Relaxed crystal structures

RbCdAuS2 (Pcca), relaxed in PBE:
{"group": "Pcca", "cell": {"a": 13.964, "b": 5.795, "c": 7.191}, "sites": [["Rb", "4c", 0, 0.2891, 0.25], ["Cd", "4d", 0.25, 0, 0.1162], ["Au", "4e", 0.25, 0.5, 0.3701], ["S", "8f", 0.1399, 0.1988, 0.8682]]}

CdAl2S4 (Fd-3m), relaxed in PBE:
{"group": "Fd-3m", "origin": 2, "cell": {"a": 10.367}, "sites": [["Cd", "8a", 0.125, 0.125, 0.125], ["Al", "16d", 0.5, 0.5, 0.5], ["S", "32e", 0.2646, 0.2646, 0.2646]]}

Cu2CdSiS4 (Pmn21), relaxed in PBE:
{"group": "Pmn2_1", "cell": {"a": 7.666, "b": 6.505, "c": 6.287}, "sites": [["Cu", "4b", 0.2515, 0.3253, 0], ["Cd", "2a", 0, 0.8485, 0.9972], ["Si", "2a", 0, 0.1806, 0.4935], ["S", "2a", 0, 0.8588, 0.4044], ["S", "2a", 0, 0.2087, 0.8368], ["S", "4b", 0.2241, 0.3407, 0.3659]]}

Mg4CdS5 (C2/m), relaxed in PBE:
{"group": "C2/m", "cell": {"a": 12.405, "b": 3.739, "c": 9.167, "beta": 119.51}, "sites": [["Cd", "2a", 0, 0, 0], ["Mg", "4i", 0.7982, 0, 0.2032], ["Mg", "4i", 0.5971, 0, 0.3986], ["S", "4i", 0.2029, 0, 0.3067], ["S", "4i", 0.3954, 0, 0.1052], ["S", "2c", 0, 0, 0.5]]}

CdAlIrS4 (Imma), relaxed in PBE:
{"group": "Imma", "cell": {"a": 7.21, "b": 7.396, "c": 10.268}, "sites": [["Cd", "4e", 0, 0.25, 0.8705], ["Ir", "4b", 0, 0, 0.5], ["Al", "4c", 0.25, 0.25, 0.25], ["S", "8h", 0, 0.4705, 0.2678], ["S", "8i", 0.2881, 0.25, 0.0151]]}

CdAl2SeS3 (R-3m), relaxed in PBE:
{"group": "R-3m", "cell": {"a": 7.436, "c": 18.174}, "sites": [["Cd", "6c", 0, 0, 0.1142], ["Al", "3b", 0, 0, 0.5], ["Al", "9e", 0.5, 0, 0], ["Se", "6c", 0, 0, 0.2578], ["S", "18h", 0.1882, 0.8118, 0.0771]]}

CdZn4S5 (I-4), relaxed in PBE:
{"group": "I-4", "cell": {"a": 8.747, "c": 5.544}, "sites": [["Cd", "2a", 0, 0, 0], ["Zn", "8g", 0.4011, 0.1961, 0.0007], ["S", "8g", 0.2106, 0.1072, 0.2679], ["S", "2c", 0, 0.5, 0.25]]}

CdZn3BeS5 (P1), relaxed in PBE:
{"group": "P1", "cell": {"a": 8.511, "b": 8.583, "c": 6.653, "alpha": 49.35, "beta": 49.75, "gamma": 89.41}, "sites": [["Cd", "1a", 0, 0, 0], ["Be", "1a", 0.3986, 0.2014, 0.0019], ["Zn", "1a", 0.6033, 0.8119, -0.0007], ["Zn", "1a", 0.1896, 0.6032, -0.0013], ["Zn", "1a", 0.8027, 0.4137, -0.0056], ["S", "1a", 0.9767, 0.8762, 0.4901], ["S", "1a", 0.5089, 0.5985, 0.5747], ["S", "1a", 0.383, 0.0759, 0.4202], ["S", "1a", 0.1626, 0.4866, 0.4583], ["S", "1a", 0.7201, 0.2494, 0.5372]]}

CdB2S4 (I-4), relaxed in PBE:
{"group": "I-4", "cell": {"a": 5.422, "c": 8.278}, "sites": [["Cd", "2a", 0, 0, 0], ["B", "2b", 0, 0, 0.5], ["B", "2c", 0, 0.5, 0.25], ["S", "8g", 0.2652, 0.3276, 0.138]]}

CdS2 (Pa-3), relaxed in PBE:
{"group": "Pa-3", "cell": {"a": 6.403}, "sites": [["Cd", "4a", 0, 0, 0], ["S", "8c", 0.4056, 0.4056, 0.4056]]}
